Relaxed structures: Cmce KO(110) on P42/mnm SnO2(100)

1 cell of KO(110) on 2 of SnO2(100), with [1-10] along [010]; the film is strained by −0.2% and −1.0% in the plane and +0.6% along its normal. The learned potential PET-MAD placed the film on the substrate, for up to three pairs of terminations. DFT then relaxed up to 6 Å on each side of the interface, with the rest of the substrate held and the rest of the film rigid, and the same atoms of each slab alone.

The interface (16 K, 48 O and 16 Sn atoms), relaxed in r2SCAN+rVV10:
80
Lattice="0 4.7519 0 -6.4097 0 0 0 0 51.2" pbc="T T F"
O -3.206 1.725 6.72
O -0.001 1.725 6.72
Sn -4.808 2.321 7.754
Sn -1.603 2.321 7.754
O -3.205 3.425 8.613
O 0 3.425 8.613
O -4.809 0.973 9.271
O -1.604 0.973 9.271
Sn -3.206 0.005 10.156
Sn -0.001 0.005 10.156
O -4.809 3.822 11.063
O -1.604 3.822 11.063
O -3.205 1.451 11.615
O 0 1.451 11.615
Sn -4.807 2.376 12.528
Sn -1.602 2.376 12.528
O -3.205 3.3 13.451
O 0 3.3 13.451
O -4.807 0.923 13.98
O -1.602 0.923 13.98
Sn -3.205 0 14.904
Sn 0 0 14.904
O -4.807 3.828 15.827
O -1.602 3.828 15.827
O -3.205 1.452 16.356
O 0 1.452 16.356
Sn -4.807 2.376 17.279
Sn -1.602 2.376 17.279
O -3.205 3.3 18.203
O 0 3.3 18.203
O -4.807 0.923 18.732
O -1.602 0.923 18.732
Sn -3.205 0 19.656
Sn 0 0 19.656
O -4.816 3.806 20.545
O -1.594 3.803 20.535
O -6.403 1.427 21.142
O -3.21 1.405 21.161
Sn -4.83 2.405 22.042
Sn -1.582 2.383 22.02
O -3.19 3.388 22.775
O -0.022 3.407 22.926
O -4.803 1.095 23.62
O -1.601 1.092 23.627
Sn -3.215 4.688 24.265
Sn -6.402 0.018 24.549
O -4.74 3.778 25.191
O -1.723 3.934 25.368
O -0.002 0.834 26.533
K -3.415 3.084 27.234
K -0.048 3.142 27.252
O -5.216 0.868 27.423
K -0.905 0.486 29.141
O -1.879 2.77 29.274
K -4.096 1.264 29.881
O -2.894 3.683 29.886
O -6.066 0.551 31.52
K -0.807 2.926 31.589
O -5.182 1.4 32.391
K -4 3.804 32.372
K -0.801 0.616 33.904
O -1.962 3.002 33.92
K -4.012 1.516 34.788
O -2.851 3.883 34.772
O -6.034 0.736 36.304
K -0.809 3.085 36.32
O -5.182 1.574 37.216
K -4 3.977 37.197
K -0.801 0.789 38.729
O -1.962 3.176 38.745
K -4.012 1.69 39.613
O -2.851 4.056 39.597
K -0.801 3.236 41.136
O -6.061 0.88 41.203
K -3.998 4.137 41.958
O -5.176 1.746 42.07
O -1.98 3.337 43.49
K -0.799 0.882 43.589
O -2.886 4.253 44.274
K -3.833 1.878 44.443

The strained slab of Cmce KO(110) alone (16 K and 16 O atoms), relaxed in r2SCAN+rVV10:
32
Lattice="0 4.7519 0 -6.4097 0 0 0 0 32" pbc="T T F"
K -0.627 2.705 7.106
O -6.093 0.329 7.302
K -4.005 3.708 7.981
O -5.19 1.267 8.06
O -1.977 2.855 9.495
K -0.803 0.462 9.604
K -4.019 1.358 10.424
O -2.859 3.715 10.361
K -0.816 2.904 11.93
O -6.052 0.537 11.982
O -5.178 1.407 12.837
K -3.996 3.811 12.818
K -0.797 0.623 14.35
O -1.958 3.009 14.367
K -4.008 1.523 15.234
O -2.847 3.889 15.218
O -6.03 0.743 16.751
K -0.804 3.091 16.767
K -3.996 3.984 17.644
O -5.178 1.581 17.663
K -0.797 0.796 19.176
O -1.958 3.183 19.192
O -2.847 4.063 20.044
K -4.008 1.696 20.06
K -0.796 3.243 21.583
O -6.056 0.887 21.65
K -3.993 4.144 22.404
O -5.172 1.752 22.517
O -1.976 3.344 23.936
K -0.794 0.889 24.035
O -2.882 4.26 24.72
K -3.828 1.884 24.89
